Relaxed structures from a DFT study of interstitial O in amorphous In2O3

They can include metastable forms and reference structures, such as a clean host or a free molecule. Learned potentials proposed many of the starting structures, and made any amorphous part.

A periodic cell (In72O109), relaxed in r2SCAN:
181
Lattice="13.5484 0 0 0 13.5484 0 0 0 13.5484" pbc="T T T"
In 0.567 2.655 0.136
O 5.347 4.777 0.106
In 9.462 6.354 0.174
O 10.959 10.884 0.291
In 3.875 11.199 0.286
In 12.86 6.659 0.581
In 11.22 3.689 0.71
O 0.725 11.398 0.747
O 9.897 8.267 0.925
O 1.224 0.907 1.046
O 12.852 8.744 0.973
O 2.704 9.49 1.184
In 12.362 12.15 1.154
O 2.882 6.277 1.34
O 5.671 11.113 1.268
O 11.157 5.706 1.423
In 4.214 7.955 1.414
In 9.222 10.312 1.402
O 4.483 2.306 1.541
In 9.325 0.623 1.623
In 3.657 4.305 1.629
O 8.246 12.404 1.649
O 7.148 3.078 1.676
In 6.631 5.223 1.734
O 6.181 7.34 1.727
In 3.177 0.658 1.8
O 12.917 3.083 1.94
O 8.628 5.508 1.996
O 10.193 2.531 2.05
O 3.084 12.121 2.214
O 0.286 6.096 2.285
O 11.27 13.522 2.315
In 1.602 10.752 2.674
In 12.204 9.223 2.908
O 7.8 10.014 3.013
O 13.047 11.259 3.044
In 6.588 11.859 2.993
O 5.318 13.533 3.04
In 6.105 1.905 3.084
O 2.24 3.828 3.092
O 5.133 4.834 3.114
In 10.132 6.403 3.237
In 1.71 7.19 3.193
O 10.488 10.349 3.248
O 8.156 1.242 3.426
In 11.912 1.769 3.356
In 0.284 4.406 3.417
In 7.004 8.16 3.404
In 8.919 3.343 3.516
O 3.562 7.984 3.453
O 0.683 8.979 3.646
O 2.742 0.833 3.915
O 11.705 7.515 3.976
O 8.68 7.418 4.332
O 5.222 10.843 4.321
In 3.751 12.55 4.268
O 10.347 4.701 4.369
In 3.125 2.783 4.612
In 12.099 12.217 4.593
O 12.977 0.504 4.667
O 12.894 3.184 4.744
In 9.059 10.652 4.731
O 2.513 10.807 4.672
O 5.144 2.451 4.843
O 7.436 3.985 4.844
O 10.292 2.006 4.913
O 7.595 12.256 4.875
O 0.901 6.167 4.955
O 5.842 7.503 5.002
In 5.709 5.322 5.086
In 4.241 9.088 5.07
In 8.948 0.388 5.28
O 10.255 12.271 5.452
In 0.978 9.728 5.645
In 12.468 6.97 5.798
O 3.858 4.732 5.94
In 11.237 3.682 5.969
O 7.931 9.648 6.147
O 13.39 11.437 6.06
In 0.208 1.597 6.192
O 1.802 2.853 6.182
In 6.082 11.371 6.191
In 2.522 6.26 6.33
O 2.523 8.36 6.308
O 4.623 13.002 6.25
In 8.286 7.503 6.374
In 5.558 1.505 6.606
O 7.618 1.217 6.699
O 12.977 8.754 6.669
In 7.854 3.756 6.889
O 7.03 5.779 6.886
O 4.931 9.746 6.943
O 10.365 7.476 6.991
O 12.254 5.34 7.056
O 12.438 2.598 7.524
O 9.792 3.897 7.55
O 1.077 0.306 7.769
O 3.911 1.574 7.821
In 2.936 3.395 7.83
O 6.163 3.173 7.86
In 3.247 13.185 7.868
O 9.864 0.5 8.035
O 1.759 5.258 7.956
In 0.397 11.873 7.978
O 6.989 11.915 7.955
In 11.44 9.172 8.091
O 2.358 11.153 8.11
In 3.398 8.985 8.227
O 4.117 6.909 8.265
In 7.847 10.05 8.272
O 7.732 7.95 8.408
O 9.864 10.531 8.396
In 10.723 5.976 8.515
In 7.775 0.169 8.597
In 13.499 4.364 8.602
In 6.135 6.528 8.712
In 10.759 2.329 8.882
O 12.345 11.057 8.954
In 10.612 12.42 9.001
O 11.979 7.581 9.29
O 1.332 2.905 9.373
O 1.791 8.1 9.533
O 3.823 3.975 9.586
O 11.652 4.279 9.666
In 2.658 6.17 9.694
In 0.598 1.031 9.855
In 5.748 3.067 9.94
O 9.221 6.026 9.903
O 4.145 9.89 9.909
O 3.586 13.161 9.938
O 12.04 0.898 9.969
O 6.45 1.045 9.986
O 6.461 5.038 10.216
O 0.845 12.446 10.213
O 7.586 9.953 10.347
In 2.75 11.31 10.317
O 9.325 2.533 10.361
O 0.486 5.567 10.443
O 8.563 12.89 10.397
O 6.154 7.658 10.636
In -0.001 7.686 10.663
In 8.36 7.799 10.675
In 8.59 4.471 11.142
In 12.796 11.481 11.123
O 10.881 12.165 11.087
In 5.707 9.702 11.188
In 2.758 3.154 11.265
O 9.948 9.057 11.29
In 9.125 11.012 11.357
In 4.898 0.144 11.478
In 8.141 1.175 11.528
O 3.444 5.585 11.531
In 12.171 4.888 11.58
O 4.596 2.257 11.69
O 13.086 9.578 11.745
O 1.392 1.516 11.772
O 7.241 3.088 11.926
In 11.367 0.76 11.983
In 5.603 6.111 11.985
O 5.377 11.655 12.001
O 11.827 6.952 12.27
O 2.285 11.033 12.293
O 7.889 6.329 12.354
O 10.214 4.622 12.596
O 12.191 2.577 12.694
O 1.004 7.529 12.659
O 12.877 13.01 12.717
O 4.348 7.745 12.817
O 6.564 0.567 12.926
In 11.265 8.974 12.905
In 2.011 5.787 13.009
In 1.472 13.137 12.955
O 9.596 0.778 13.058
O 5.019 9.07 13.081
O 8.154 10.58 13.105
O 13.524 4.819 13.213
In 1.082 9.517 13.314
O 3.57 13.328 13.286
O 2.424 3.703 13.37
In 5.892 2.636 13.451
In 6.877 12.128 13.494

A periodic cell (In72O109), relaxed in HSE06:
181
Lattice="13.5484 0 0 0 13.5484 0 0 0 13.5484" pbc="T T T"
In 0.563 2.67 0.142
O 5.357 4.775 0.088
In 9.454 6.362 0.175
O 10.971 10.87 0.308
In 3.868 11.202 0.286
In 12.852 6.648 0.596
In 11.207 3.687 0.722
O 0.713 11.386 0.769
O 9.889 8.275 0.866
O 1.249 0.931 1.026
O 12.852 8.721 0.985
O 2.71 9.499 1.171
In 12.356 12.135 1.166
O 2.881 6.254 1.327
O 5.659 11.14 1.257
O 11.147 5.7 1.43
In 4.188 7.937 1.424
In 9.218 10.299 1.387
O 4.479 2.297 1.525
In 9.334 0.62 1.61
In 3.657 4.294 1.632
O 7.128 3.077 1.677
In 6.623 5.222 1.719
O 6.146 7.337 1.74
O 8.244 12.413 1.655
In 3.179 0.652 1.798
O 12.91 3.082 1.948
O 8.596 5.587 1.973
O 10.168 2.542 2.062
O 3.069 12.124 2.213
O 11.289 0.012 2.263
O 0.293 6.073 2.289
In 1.591 10.752 2.671
In 12.191 9.206 2.909
O 7.786 9.992 2.989
In 6.582 11.836 2.988
O 5.327 13.515 3.043
In 6.089 1.884 3.059
O 2.254 3.814 3.108
O 5.137 4.836 3.095
O 13.019 11.256 3.066
In 1.675 7.191 3.211
O 10.454 10.269 3.218
In 10.116 6.366 3.254
O 8.143 1.231 3.423
In 11.9 1.77 3.361
In 0.3 4.38 3.41
O 3.51 7.995 3.446
In 7.021 8.134 3.387
In 8.911 3.283 3.582
O 0.661 8.983 3.647
O 2.761 0.824 3.905
O 11.693 7.485 3.972
O 8.665 7.382 4.348
O 5.212 10.838 4.325
In 3.754 12.54 4.26
O 10.303 4.677 4.389
In 3.128 2.759 4.624
In 12.151 12.227 4.644
O 12.966 0.53 4.694
O 12.868 3.202 4.739
In 9.057 10.634 4.699
O 2.494 10.805 4.652
O 5.143 2.434 4.818
O 10.279 1.983 4.915
O 7.427 4.001 4.873
O 5.811 7.505 4.949
O 7.596 12.21 4.859
O 0.894 6.177 4.968
In 5.695 5.345 5.06
In 4.237 9.078 5.054
In 8.931 0.352 5.256
O 10.262 12.261 5.374
In 0.985 9.717 5.639
In 12.46 6.971 5.797
O 3.867 4.764 5.924
In 11.224 3.68 5.979
O 13.424 11.43 6.087
In 0.194 1.626 6.214
O 1.793 2.866 6.172
O 7.983 9.635 6.15
In 6.07 11.366 6.192
O 4.618 12.982 6.244
In 2.512 6.249 6.33
O 2.52 8.35 6.315
In 8.313 7.514 6.388
In 5.585 1.512 6.579
O 12.96 8.762 6.639
O 7.592 1.078 6.688
In 7.853 3.854 6.91
O 7.008 5.825 6.888
O 4.911 9.74 6.919
O 10.372 7.479 7.012
O 12.248 5.354 7.063
O 12.409 2.611 7.521
O 9.787 3.896 7.548
O 3.9 1.578 7.722
O 1.071 0.325 7.777
O 6.239 3.118 7.872
In 2.888 3.36 7.864
In 3.264 13.195 7.864
O 1.776 5.252 7.968
In 0.42 11.896 7.994
O 6.992 11.873 7.952
O 9.87 0.495 8.079
In 11.464 9.191 8.086
O 2.37 11.189 8.131
In 3.404 8.993 8.226
O 4.118 6.927 8.311
In 7.888 10.046 8.271
O 7.735 7.958 8.412
O 9.895 10.537 8.398
In 10.744 6.008 8.54
In 7.769 0.131 8.596
In 13.489 4.39 8.611
In 6.132 6.556 8.726
In 10.75 2.334 8.895
O 12.362 11.089 8.95
In 10.611 12.421 9.033
O 1.287 2.913 9.347
O 11.989 7.619 9.297
O 1.778 8.117 9.524
O 3.829 3.866 9.604
O 11.655 4.305 9.677
In 2.629 6.203 9.696
In 0.586 1.048 9.865
In 5.775 3.056 9.943
O 9.223 6.028 9.901
O 4.13 9.899 9.91
O 3.627 13.168 9.924
O 12.04 0.931 10.008
O 6.473 1.036 9.99
O 6.44 5.044 10.203
O 0.853 12.47 10.221
O 7.59 9.953 10.343
In 2.769 11.341 10.328
O 9.334 2.555 10.372
O 0.469 5.601 10.425
O 8.579 12.881 10.395
O 6.168 7.662 10.645
In 0.004 7.71 10.674
In 8.36 7.795 10.681
In 12.812 11.493 11.12
O 10.893 12.146 11.098
In 8.604 4.479 11.151
In 5.707 9.713 11.164
In 2.797 3.137 11.302
O 9.933 9.053 11.303
In 9.125 11.005 11.355
In 4.919 0.14 11.485
In 8.157 1.18 11.514
O 3.423 5.576 11.501
In 12.173 4.924 11.584
O 4.625 2.238 11.715
O 1.407 1.533 11.759
O 13.087 9.596 11.754
O 7.252 3.091 11.912
In 11.389 0.762 12.013
In 5.603 6.108 11.973
O 5.382 11.658 12
O 7.901 6.318 12.339
O 11.859 6.969 12.274
O 2.267 11.053 12.291
O 10.232 4.641 12.602
O 12.193 2.569 12.74
O 1.025 7.545 12.654
O 12.891 13.001 12.724
O 4.389 7.74 12.849
O 6.589 0.565 12.916
In 11.27 8.977 12.899
O 9.607 0.793 13.049
In 2.016 5.797 13
O 5.01 9.059 13.032
In 1.474 13.149 12.96
O 8.169 10.621 13.106
O 13.529 4.835 13.199
In 1.079 9.522 13.32
O 3.565 13.316 13.282
In 5.912 2.639 13.446
O 2.415 3.715 13.371
In 6.875 12.136 13.5

A periodic cell (In72O109, charge -1, net moment 1 μB), relaxed in r2SCAN:
181
Lattice="13.5484 0 0 0 13.5484 0 0 0 13.5484" pbc="T T T"
O 5.356 4.737 0.065
In 0.535 2.708 0.151
In 9.541 6.415 0.155
O 10.954 10.918 0.277
In 3.785 11.327 0.304
In 11.186 3.646 0.743
In 12.854 6.645 0.682
O 0.715 11.416 0.775
O 1.174 0.936 1.025
O 9.894 8.322 0.958
O 12.84 8.747 0.992
O 2.729 9.559 1.028
In 4.361 8.141 1.213
In 12.351 12.148 1.182
O 3.065 6.389 1.257
O 5.589 10.883 1.252
In 9.248 10.354 1.418
O 4.452 2.297 1.503
O 11.155 5.643 1.516
In 9.267 0.611 1.649
O 7.19 2.976 1.587
In 3.692 4.358 1.614
In 6.693 5.096 1.67
O 6.119 7.177 1.728
O 8.167 12.384 1.665
In 3.109 0.701 1.806
O 12.916 3.114 1.978
O 10.166 2.526 2.131
O 8.529 5.919 2.076
O 0.542 6.074 2.21
O 3.066 12.163 2.189
O 11.236 13.52 2.318
In 1.607 10.766 2.692
In 6.082 1.872 3.044
In 12.259 9.19 2.964
O 7.795 9.936 2.965
In 6.496 11.705 2.999
O 5.324 13.465 2.983
O 2.28 3.845 3.079
O 5.244 4.573 3.081
In 7.391 7.896 3.11
O 13.03 11.229 3.059
In 1.957 7.151 3.247
O 3.624 8.529 3.206
In 10.228 6.347 3.322
O 10.522 10.333 3.271
In 11.925 1.753 3.366
O 8.128 1.19 3.47
In 0.321 4.449 3.457
O 0.796 8.936 3.636
In 8.949 3.196 3.719
O 2.738 0.879 3.9
O 11.893 7.397 3.939
In 3.728 12.582 4.284
O 9.013 7.683 4.37
O 5.116 10.8 4.391
O 10.286 4.666 4.482
O 3.676 6.636 4.501
In 3.16 2.814 4.631
In 12.061 12.169 4.613
O 12.946 0.465 4.68
O 12.883 3.18 4.745
In 9.037 10.529 4.719
O 2.254 11.133 4.68
O 5.151 2.305 4.833
O 7.568 12.16 4.839
O 7.41 3.968 4.871
O 6.262 7.445 4.873
O 10.286 1.933 4.983
In 5.619 5.344 5.01
O 0.871 6.101 4.977
In 4.547 8.778 5.088
In 8.905 0.281 5.309
O 10.214 12.189 5.481
In 1.028 9.745 5.648
In 12.568 6.928 5.831
In 11.256 3.639 6.032
O 3.915 4.526 6.071
O 13.256 11.343 6.113
In 0.206 1.575 6.183
O 1.811 2.797 6.195
O 7.912 9.661 6.204
In 6.067 11.335 6.196
In 2.589 6.245 6.295
In 8.221 7.519 6.313
O 2.579 8.441 6.3
O 4.608 12.989 6.284
In 5.545 1.483 6.644
O 7.592 1.129 6.717
O 13.024 8.716 6.704
In 7.824 3.783 6.915
O 6.994 5.762 6.87
O 10.358 7.451 7.008
O 5.102 9.574 6.965
O 12.252 5.31 7.1
O 12.434 2.554 7.554
O 9.773 3.865 7.586
O 1.056 0.273 7.75
In 2.964 3.411 7.828
O 3.917 1.573 7.907
O 6.18 3.122 7.911
O 1.766 5.267 7.943
In 3.217 13.189 7.874
In 0.373 11.834 7.971
O 6.937 11.873 7.983
O 9.831 0.459 8.085
In 11.408 9.126 8.072
O 2.356 11.141 8.095
O 4.132 6.867 8.189
In 3.45 8.976 8.192
In 7.747 9.986 8.328
O 7.779 7.883 8.404
In 10.704 5.96 8.519
O 9.793 10.45 8.479
In 7.733 0.12 8.622
In 13.513 4.374 8.641
In 6.149 6.453 8.703
In 10.737 2.305 8.921
O 12.306 11.008 8.944
In 10.57 12.338 8.968
O 11.974 7.567 9.338
O 1.329 2.883 9.369
O 1.85 8.106 9.513
O 3.77 4.026 9.663
O 11.662 4.265 9.702
In 2.721 6.156 9.676
In 0.548 1.012 9.813
O 4.164 9.879 9.897
O 3.555 13.115 9.946
O 12.015 0.9 9.998
O 6.406 1.002 10.001
In 5.725 3.046 9.98
O 9.279 5.985 9.981
O 6.501 4.98 10.23
O 0.79 12.425 10.157
In 2.718 11.259 10.291
O 9.328 2.488 10.424
O 7.479 9.889 10.417
O 8.465 12.834 10.442
O 0.488 5.589 10.463
O 6.158 7.574 10.524
In 0.079 7.722 10.586
In 8.354 7.764 10.66
In 12.747 11.474 11.104
O 10.826 12.155 11.064
In 2.695 3.063 11.244
In 8.539 4.441 11.186
O 9.922 9.037 11.306
In 5.598 9.519 11.315
In 9.065 10.967 11.34
In 4.883 0.074 11.456
In 8.112 1.114 11.552
In 12.098 4.96 11.605
O 3.501 5.885 11.573
O 1.321 1.491 11.75
O 4.545 2.2 11.666
O 13.046 9.56 11.724
O 7.207 3.009 11.931
In 11.327 0.743 11.999
In 5.602 6.237 12.063
O 5.242 11.511 12.091
O 2.178 11.085 12.252
O 7.896 6.329 12.384
O 11.604 6.9 12.492
O 0.925 7.536 12.644
O 10.157 4.565 12.661
O 12.837 12.977 12.709
O 12.159 2.525 12.764
O 4.979 8.208 12.813
O 6.5 0.459 12.911
In 11.246 8.992 12.923
In 1.413 13.162 12.927
In 2.007 5.833 13.004
O 9.563 0.76 13.096
O 8.147 10.553 13.127
O 13.475 4.836 13.207
O 2.405 3.749 13.304
In 1.019 9.539 13.309
O 3.516 13.385 13.255
In 5.832 2.573 13.419
In 6.807 12.025 13.53

A periodic cell (In72O109, charge -1, net moment 1 μB), relaxed in HSE06:
181
Lattice="13.5484 0 0 0 13.5484 0 0 0 13.5484" pbc="T T T"
O 5.374 4.76 0.074
In 9.536 6.356 0.142
In 0.545 2.727 0.167
O 10.95 10.862 0.317
In 3.791 11.326 0.321
In 12.892 6.64 0.648
In 11.186 3.657 0.751
O 0.692 11.382 0.814
O 9.868 8.264 0.912
O 1.207 0.96 1.006
O 12.839 8.725 0.995
O 2.761 9.548 1.006
O 3.066 6.363 1.229
In 4.364 8.08 1.205
In 12.33 12.11 1.196
O 5.596 10.952 1.272
In 9.224 10.291 1.417
O 4.433 2.307 1.495
O 11.21 5.66 1.477
In 9.287 0.609 1.638
O 7.129 2.945 1.58
In 3.698 4.356 1.628
In 6.7 5.1 1.685
O 8.176 12.396 1.675
In 3.119 0.698 1.806
O 6.183 7.195 1.769
O 12.919 3.12 1.988
O 8.65 5.553 1.96
O 10.167 2.521 2.115
O 0.531 6.067 2.215
O 3.042 12.162 2.195
O 11.262 13.546 2.275
In 1.588 10.759 2.688
In 6.076 1.863 3.041
In 12.23 9.171 2.951
O 7.77 9.97 2.992
In 6.501 11.751 3.011
O 5.31 13.477 3.002
O 2.281 3.843 3.089
O 5.242 4.633 3.085
O 12.987 11.209 3.097
In 1.911 7.158 3.231
O 3.632 8.484 3.209
O 10.457 10.23 3.247
In 10.178 6.316 3.256
In 7.187 8.029 3.282
In 11.916 1.764 3.367
O 8.133 1.217 3.456
In 0.32 4.444 3.458
O 0.771 8.932 3.624
In 8.948 3.237 3.68
O 2.743 0.865 3.893
O 11.784 7.416 3.945
O 8.828 7.448 4.335
In 3.711 12.571 4.281
O 10.32 4.661 4.45
O 3.574 6.624 4.449
O 5.121 10.824 4.398
In 3.15 2.792 4.626
O 12.959 0.499 4.691
In 9.04 10.6 4.714
O 2.282 11.061 4.661
In 12.126 12.201 4.666
O 5.142 2.321 4.82
O 12.884 3.187 4.751
O 7.417 3.982 4.875
O 7.56 12.175 4.857
O 10.284 1.948 4.958
In 5.593 5.358 5.026
O 0.804 6.109 4.979
O 6.088 7.489 4.966
In 4.43 8.857 5.125
In 8.898 0.317 5.276
O 10.232 12.24 5.389
In 1.002 9.725 5.635
In 12.495 6.926 5.809
In 11.248 3.646 6.022
O 3.901 4.556 6.079
O 13.317 11.364 6.138
In 0.198 1.604 6.203
O 1.826 2.783 6.196
O 7.985 9.629 6.18
In 6.037 11.372 6.212
In 2.53 6.231 6.26
In 8.272 7.505 6.348
O 2.548 8.431 6.326
O 4.582 13.001 6.284
In 5.558 1.506 6.627
O 12.968 8.728 6.641
O 7.57 1.052 6.71
In 7.833 3.836 6.909
O 6.998 5.789 6.877
O 10.369 7.447 7.014
O 5.025 9.652 6.973
O 12.245 5.319 7.106
O 12.419 2.562 7.553
O 9.774 3.852 7.566
O 1.055 0.288 7.764
In 2.965 3.415 7.83
O 3.933 1.589 7.883
O 6.231 3.103 7.905
O 1.776 5.264 7.939
In 3.225 13.216 7.893
In 0.401 11.849 8.003
O 6.967 11.853 7.971
O 9.847 0.452 8.113
In 11.432 9.146 8.068
O 2.373 11.175 8.142
O 4.148 6.896 8.235
In 3.435 8.976 8.229
In 7.797 9.993 8.314
O 7.776 7.906 8.403
In 10.738 5.98 8.54
O 9.829 10.466 8.453
In 7.745 0.107 8.616
In 13.517 4.384 8.64
In 6.153 6.477 8.711
In 10.729 2.31 8.921
O 12.32 11.037 8.946
In 10.565 12.347 9.027
O 11.989 7.599 9.327
O 1.31 2.882 9.359
O 1.818 8.092 9.498
O 3.766 3.984 9.674
O 11.677 4.279 9.703
In 2.715 6.168 9.666
In 0.522 1.025 9.816
O 9.268 5.988 9.945
O 3.61 13.112 9.949
O 12.001 0.925 10.04
O 6.437 1.002 9.998
In 5.741 3.041 9.968
O 4.116 9.84 9.966
O 6.49 4.982 10.213
O 0.793 12.446 10.168
In 2.742 11.29 10.323
O 9.306 2.518 10.393
O 0.494 5.601 10.449
O 7.487 9.904 10.405
O 8.514 12.835 10.426
O 6.194 7.582 10.535
In 0.072 7.718 10.611
In 8.366 7.761 10.659
In 12.772 11.466 11.109
O 10.847 12.114 11.096
In 2.71 3.014 11.239
In 8.548 4.446 11.166
O 9.908 9.034 11.32
In 5.614 9.515 11.321
In 9.062 10.961 11.354
In 4.909 0.071 11.474
In 8.13 1.13 11.535
O 3.526 5.927 11.543
In 12.127 4.959 11.601
O 1.332 1.47 11.73
O 4.57 2.188 11.666
O 13.056 9.562 11.74
O 7.217 3.017 11.925
In 11.362 0.734 12.044
In 5.624 6.229 12.046
O 5.249 11.499 12.107
O 2.149 11.12 12.266
O 7.922 6.308 12.351
O 11.692 6.911 12.43
O 10.202 4.566 12.626
O 0.967 7.539 12.65
O 12.85 12.948 12.731
O 12.177 2.511 12.81
O 5.056 8.193 12.841
O 6.524 0.454 12.89
In 11.245 8.964 12.921
In 1.418 13.172 12.936
In 2.041 5.824 12.964
O 9.573 0.764 13.078
O 8.151 10.578 13.138
O 13.512 4.833 13.185
O 2.414 3.747 13.267
In 1.029 9.538 13.319
O 3.523 13.371 13.265
In 5.839 2.591 13.414
In 6.816 12.042 13.544

A periodic cell (In72O109, charge -1, net moment 1 μB), relaxed in HSE06:
181
Lattice="13.5484 0 0 0 13.5484 0 0 0 13.5484" pbc="T T T"
O 5.371 4.757 0.082
In 0.547 2.737 0.168
In 9.467 6.346 0.174
O 10.948 10.852 0.306
In 3.793 11.336 0.325
In 12.915 6.65 0.624
In 11.182 3.681 0.754
O 0.689 11.392 0.815
O 9.864 8.253 0.87
O 1.199 0.97 1.009
O 12.834 8.726 0.989
O 2.766 9.56 1.017
O 3.075 6.363 1.249
In 4.368 8.084 1.208
In 12.32 12.105 1.192
O 5.598 10.951 1.272
O 11.202 5.7 1.443
In 9.225 10.285 1.406
O 4.438 2.301 1.502
In 9.288 0.607 1.634
O 7.125 2.949 1.59
In 3.694 4.346 1.633
In 6.683 5.096 1.705
O 8.18 12.391 1.67
In 3.109 0.705 1.811
O 6.192 7.195 1.771
O 12.908 3.131 1.983
O 8.644 5.528 1.984
O 10.165 2.526 2.102
O 0.523 6.074 2.218
O 3.04 12.171 2.197
O 11.262 0 2.27
In 1.588 10.763 2.687
In 6.075 1.853 3.043
In 12.237 9.165 2.95
O 7.772 9.965 2.984
In 6.504 11.744 3.012
O 5.315 13.468 3.012
O 2.275 3.837 3.091
O 5.227 4.635 3.1
O 12.982 11.206 3.096
In 1.917 7.155 3.232
O 3.638 8.489 3.211
O 10.451 10.208 3.233
In 10.185 6.316 3.259
In 7.177 8.033 3.296
O 8.135 1.213 3.449
In 11.914 1.766 3.363
In 0.318 4.449 3.461
O 0.777 8.932 3.62
In 8.944 3.238 3.669
O 2.748 0.868 3.898
O 11.786 7.414 3.947
O 8.823 7.439 4.333
In 3.713 12.57 4.282
O 10.334 4.651 4.432
O 5.122 10.816 4.399
O 3.574 6.638 4.463
In 3.153 2.797 4.631
O 12.963 0.502 4.683
O 12.886 3.184 4.747
In 9.043 10.593 4.707
O 2.282 11.062 4.659
In 12.134 12.204 4.668
O 5.146 2.321 4.822
O 10.283 1.944 4.949
O 7.422 3.986 4.872
O 7.563 12.167 4.855
In 5.59 5.358 5.037
O 0.805 6.108 4.981
O 6.088 7.49 4.979
In 4.421 8.854 5.138
In 8.899 0.311 5.269
O 10.235 12.235 5.378
In 0.999 9.728 5.632
In 12.496 6.924 5.813
In 11.247 3.641 6.017
O 3.9 4.553 6.083
O 13.324 11.372 6.14
In 0.202 1.6 6.2
O 1.826 2.783 6.197
O 7.985 9.625 6.176
In 6.036 11.363 6.212
In 2.528 6.231 6.267
In 8.269 7.5 6.349
O 2.534 8.434 6.336
O 4.583 12.995 6.284
In 5.559 1.497 6.625
O 12.953 8.738 6.622
O 7.571 1.039 6.706
In 7.832 3.833 6.906
O 6.987 5.784 6.879
O 10.361 7.441 7.011
O 5.012 9.651 6.984
O 12.241 5.313 7.102
O 12.419 2.556 7.547
O 9.773 3.841 7.562
O 1.057 0.285 7.765
In 2.964 3.412 7.832
O 3.934 1.585 7.878
O 6.236 3.092 7.902
O 1.772 5.259 7.937
In 3.226 13.212 7.895
In 0.401 11.849 8.01
O 6.965 11.847 7.971
O 9.845 0.45 8.117
In 11.433 9.146 8.066
O 2.371 11.174 8.15
O 4.126 6.894 8.241
In 3.411 8.973 8.242
In 7.795 9.989 8.311
O 7.763 7.903 8.399
In 10.742 5.983 8.544
O 9.827 10.462 8.453
In 7.742 0.101 8.615
In 13.517 4.376 8.632
In 6.134 6.475 8.71
In 10.731 2.308 8.917
O 12.318 11.041 8.947
In 10.562 12.344 9.028
O 11.995 7.593 9.304
O 1.313 2.878 9.354
O 1.783 8.093 9.523
O 3.77 3.972 9.672
O 11.68 4.275 9.699
In 2.679 6.177 9.677
In 0.528 1.026 9.818
O 9.26 5.986 9.937
O 12.006 0.927 10.04
O 6.441 1.003 10
In 5.738 3.039 9.963
O 4.105 9.834 9.976
O 3.611 13.113 9.952
O 6.49 4.977 10.209
O 0.794 12.451 10.177
In 2.74 11.292 10.33
O 9.328 2.515 10.411
O 7.485 9.898 10.404
O 8.508 12.83 10.427
O 0.515 5.574 10.45
O 6.185 7.579 10.533
In 8.356 7.757 10.648
In 0.025 7.687 10.668
In 12.768 11.476 11.114
O 10.841 12.114 11.096
In 2.715 3.023 11.244
In 8.552 4.444 11.16
O 9.906 9.02 11.312
In 5.61 9.512 11.323
In 9.063 10.953 11.352
In 4.908 0.073 11.479
In 8.131 1.127 11.534
O 3.53 5.903 11.537
In 12.154 4.919 11.604
O 1.329 1.484 11.736
O 4.575 2.19 11.67
O 13.064 9.579 11.752
O 7.227 3.018 11.932
In 11.363 0.758 12.04
In 5.619 6.221 12.043
O 5.249 11.5 12.108
O 7.899 6.302 12.347
O 11.862 6.946 12.308
O 2.156 11.134 12.276
O 10.209 4.618 12.627
O 1.024 7.554 12.675
O 12.842 12.967 12.735
O 12.171 2.558 12.783
O 5.053 8.186 12.842
O 6.527 0.454 12.893
In 11.253 8.949 12.903
In 1.414 13.18 12.941
In 2.066 5.824 12.976
O 9.579 0.77 13.077
O 8.146 10.57 13.133
O 13.54 4.833 13.194
O 2.429 3.744 13.28
In 1.039 9.549 13.32
O 3.521 13.381 13.269
In 5.842 2.593 13.417
In 6.818 12.04 13.542
